Relaxed surfaces of AgIn3 (Pm-3m)

Miller indices refer to the conventional cell with roughly a = 4.5 Å. A slab's termination, or an adsorbate's site, needn't be the most stable one. Unless it was free, the lattice is the bulk crystal's, which may come from another functional.

A (211) slab (14 Ag and 42 In atoms), relaxed in PBEsol with the first 20 atoms held:
56
Lattice="7.7766 0 0 0 12.6991 0 0 0 27.2307" pbc="T T F"
In 5.184 1.587 11.782
In 5.184 4.762 11.782
In 5.184 7.937 11.782
In 5.184 11.112 11.782
In 0 0 12.699
Ag 0 3.175 12.699
In 0 6.35 12.699
Ag 0 9.524 12.699
In 2.592 1.587 13.615
In 2.592 4.762 13.615
In 2.592 7.937 13.615
In 2.592 11.112 13.615
Ag 5.184 0 14.532
In 5.184 3.175 14.532
Ag 5.184 6.35 14.532
In 5.184 9.524 14.532
In 0 1.587 15.448
In 0 4.762 15.448
In 0 7.937 15.448
In 0 11.112 15.448
In 0.268 10.036 7.212
In 6.206 12.348 7.911
In 2.397 7.881 8.041
In 2.718 4.751 8.123
In 3.261 11.022 8.201
Ag 1.294 0.232 8.568
In 3.873 1.51 8.738
In 5.052 6.766 8.897
Ag 5.286 3.936 9.02
Ag 5.545 9.637 9.074
In 0.083 5.059 9.624
In 7.364 2.053 9.758
In 0.013 8.014 9.959
In 0.11 11.078 10.263
In 2.326 3.174 10.909
Ag 2.658 6.348 10.936
In 2.657 9.458 10.854
Ag 2.74 12.674 11.06
Ag 2.409 9.513 16.202
Ag 2.505 3.167 16.281
In 2.882 12.675 16.325
In 2.514 6.291 16.389
In 5.053 7.97 16.964
In 5.182 4.889 17.236
In 5.625 11.611 17.481
In 5.031 1.929 17.649
Ag 7.588 0.853 18.24
Ag 7.337 6.525 18.232
In 0.11 3.661 18.36
In 1.257 11.123 18.526
Ag 3.859 9.842 18.671
In 1.862 7.938 18.963
In 2.405 1.56 19.095
In 2.826 4.692 19.182
In 6.715 9.233 19.388
In 4.785 6.978 19.974

A (211) slab (7 Ag and 21 In atoms), relaxed in PBEsol with the first 12 atoms held:
28
Lattice="6.3496 0 0 0 7.7766 0 0 0 26.3142" pbc="T T F"
In 1.587 2.592 10.866
In 4.762 2.592 10.866
Ag 0 5.184 11.782
In 3.175 5.184 11.782
In 1.587 0 12.699
In 4.762 0 12.699
In 0 2.592 13.615
Ag 3.175 2.592 13.615
In 1.587 5.184 14.532
In 4.762 5.184 14.532
Ag 0 0 15.448
In 3.175 0 15.448
In 1.588 7.769 7.33
In 4.762 7.769 7.33
In 3.175 2.503 8.104
Ag 0 2.393 8.402
In 1.575 5.094 8.86
In 4.775 5.094 8.86
In 0 7.604 10.08
Ag 3.175 7.731 10.094
In 1.645 2.601 16.228
In 4.704 2.601 16.228
Ag 3.175 5.378 17.177
In 0 5.171 17.567
In 1.599 0.002 18.234
In 4.75 0.002 18.234
Ag 0 2.402 18.548
In 3.175 3.057 19.004

A (310) slab (16 Ag and 48 In atoms), relaxed in PBEsol with the first 20 atoms held:
64
Lattice="8.9796 0 0 0 14.198 0 0 0 25.7584" pbc="T T F"
Ag 0 1.42 11.459
Ag 4.49 1.42 11.459
In 0 8.519 11.459
In 4.49 8.519 11.459
In 2.245 6.389 12.169
In 6.735 6.389 12.169
In 2.245 13.488 12.169
In 6.735 13.488 12.169
In 0 4.259 12.879
In 4.49 4.259 12.879
Ag 0 11.358 12.879
Ag 4.49 11.358 12.879
In 2.245 2.13 13.589
In 6.735 2.13 13.589
In 2.245 9.229 13.589
In 6.735 9.229 13.589
In 0 0 14.299
In 4.49 0 14.299
Ag 0 7.099 14.299
Ag 4.49 7.099 14.299
In 1.88 11.975 7.702
In 7.1 11.975 7.702
Ag 0 0.058 7.949
Ag 4.49 10.85 8.156
In 4.49 3.19 8.419
In 2.288 5.381 8.406
In 6.692 5.381 8.406
In 0 7.47 8.354
In 0 2.942 8.467
In 2.891 8.523 8.566
In 6.089 8.523 8.566
In 2.458 0.829 9.059
In 6.521 0.829 9.059
Ag 0 10.152 9.066
In 4.49 12.966 9.978
Ag 0 5.448 10.345
Ag 4.49 5.799 10.305
In 0 12.799 10.327
In 2.232 3.35 10.773
In 6.747 3.35 10.773
In 2.378 10.69 10.779
In 6.601 10.69 10.779
In 2.258 5.169 14.986
In 6.722 5.169 14.986
In 2.111 12.027 14.98
In 6.868 12.027 14.98
Ag 4.49 3.071 15.413
In 4.49 9.917 15.431
Ag 0 2.72 15.454
In 0 9.751 15.78
In 2.032 7.689 16.7
In 6.948 7.689 16.7
Ag 4.49 12.565 16.693
In 1.599 14.194 17.193
In 7.38 14.194 17.193
In 0 5.329 17.339
In 4.49 5.577 17.292
In 4.49 1.049 17.405
In 2.202 3.138 17.353
In 6.778 3.138 17.353
Ag 0 11.867 17.603
Ag 4.49 8.461 17.809
In 2.61 10.742 18.056
In 6.37 10.742 18.056

A (111) slab (6 Ag and 18 In atoms), relaxed in PBEsol with the first 8 atoms held:
24
Lattice="6.3496 0 0 3.1748 5.4989 0 0 0 27.361" pbc="T T F"
Ag 3.175 1.833 12.384
In 6.35 1.833 12.384
In 4.762 4.582 12.384
In 7.937 4.582 12.384
Ag 0 0 14.977
In 3.175 0 14.977
In 1.587 2.749 14.977
In 4.762 2.749 14.977
In 4.791 2.766 7.177
In 7.908 2.766 7.177
In 6.35 5.465 7.177
Ag 0 0 7.486
In 1.61 0.929 9.818
In 4.74 0.929 9.818
In 3.175 3.64 9.818
Ag 6.35 3.666 9.826
In 1.565 0.904 17.543
In 4.784 0.904 17.543
In 3.175 3.691 17.543
Ag 6.35 3.666 17.535
Ag 3.175 1.833 19.875
In 6.35 1.866 20.184
In 4.791 4.566 20.184
In 7.908 4.566 20.184

A (210) slab (14 Ag and 42 In atoms), relaxed in PBEsol with the first 20 atoms held:
56
Lattice="8.9796 0 0 0 10.0395 0 0 0 28.4553" pbc="T T F"
In 2.245 3.012 12.22
In 6.735 3.012 12.22
Ag 0 8.032 12.22
Ag 4.49 8.032 12.22
In 0 1.004 13.224
In 4.49 1.004 13.224
In 2.245 6.024 13.224
In 6.735 6.024 13.224
Ag 0 4.016 14.228
Ag 4.49 4.016 14.228
In 2.245 9.036 14.228
In 6.735 9.036 14.228
In 2.245 2.008 15.232
In 6.735 2.008 15.232
In 0 7.028 15.232
In 4.49 7.028 15.232
Ag 0 0 16.236
Ag 4.49 0 16.236
In 2.245 5.02 16.236
In 6.735 5.02 16.236
In 2.359 7.799 7.272
In 8.923 3.39 8.133
In 2.097 1.144 8.164
In 6.815 1.174 8.322
In 2.853 4.29 8.548
In 5.986 4.166 8.626
Ag 0.406 6.106 8.649
Ag 4.53 6.599 8.819
In 8.942 9.023 9.012
In 4.543 9.382 9.061
Ag 4.338 2.15 10.129
In 6.974 6.957 10.169
Ag 8.931 1.727 10.472
In 2.262 7.169 10.497
In 0.012 4.726 11.147
In 2.282 0.049 11.154
In 6.702 9.902 11.245
In 4.503 4.945 11.351
In 0.013 3.086 17.104
In 2.213 8.169 17.21
In 4.502 3.306 17.308
In 6.772 7.983 17.301
In 6.752 0.863 17.959
Ag 4.442 6.305 17.983
In 2.484 1.075 18.287
Ag 8.828 5.881 18.326
In 0.053 8.689 19.394
In 4.452 9.049 19.443
Ag 0.04 1.433 19.636
Ag 4.896 1.926 19.807
In 1.496 3.865 19.83
In 7.343 3.741 19.907
In 2.325 6.857 20.133
In 4.433 4.641 20.322
In 6.587 6.888 20.291
In 6.849 0.233 21.183

A (221) slab (7 Ag and 21 In atoms), relaxed in PBEsol with the first 10 atoms held:
28
Lattice="6.3496 0 0 3.1748 9.5243 0 0 0 24.8762" pbc="T T F"
Ag 3.175 7.408 10.942
In 6.35 7.408 10.942
In 1.587 4.762 11.69
In 4.762 4.762 11.69
In 3.175 2.117 12.438
Ag 6.35 2.117 12.438
In 4.762 8.995 13.186
In 7.937 8.995 13.186
In 3.175 6.35 13.935
Ag 6.35 6.35 13.935
In 2.432 1.324 7.678
In 3.245 8.537 7.943
Ag 6.683 8.195 8.175
In 4.869 5.95 8.582
In 8.16 5.755 8.692
In 6.501 3.17 9.279
Ag 3.523 3.454 9.34
In 4.521 0.742 9.987
In 1.241 0.459 10.398
In 7.59 3.774 14.479
In 4.521 3.491 14.889
Ag 3.523 0.779 15.536
In 6.501 1.064 15.597
In 4.985 8.002 16.185
In 8.044 7.807 16.294
Ag 3.508 5.562 16.701
In 6.42 5.22 16.933
In 2.432 2.909 17.198
